Relaxed crystal structures

YVO3 (Pnma), relaxed in r2SCAN+U:
{"group": "Pnma", "cell": {"a": 5.683, "b": 7.534, "c": 5.273}, "sites": [["Y", "4c", 0.0711, 0.25, 0.4808], ["V", "4a", 0, 0, 0], ["O", "4c", 0.4559, 0.25, 0.6141], ["O", "8d", 0.189, 0.5567, 0.695]]}

YVO3 (Pnma), relaxed in r2SCAN:
{"group": "Pnma", "cell": {"a": 5.672, "b": 7.527, "c": 5.258}, "sites": [["Y", "4c", 0.0711, 0.25, 0.4808], ["V", "4a", 0, 0, 0], ["O", "4c", 0.4562, 0.25, 0.6131], ["O", "8d", 0.1899, 0.556, 0.6947]]}

PbVO3 (Pnma), relaxed in r2SCAN+U:
{"group": "Pnma", "cell": {"a": 5.436, "b": 7.999, "c": 5.444}, "sites": [["Pb", "4c", -0.007, 0.25, 0.5067], ["V", "4a", 0, 0, 0], ["O", "4c", 0.5045, 0.25, 0.5204], ["O", "8d", 0.2608, 0.5064, 0.7393]]}

HgVO3 (Pnma), relaxed in r2SCAN+U:
{"group": "Pnma", "cell": {"a": 5.416, "b": 7.709, "c": 5.309}, "sites": [["Hg", "4c", 0.0127, 0.25, 0.4966], ["V", "4a", 0, 0, 0], ["O", "4c", 0.4849, 0.25, 0.5952], ["O", "8d", 0.247, 0.5479, 0.7236]]}
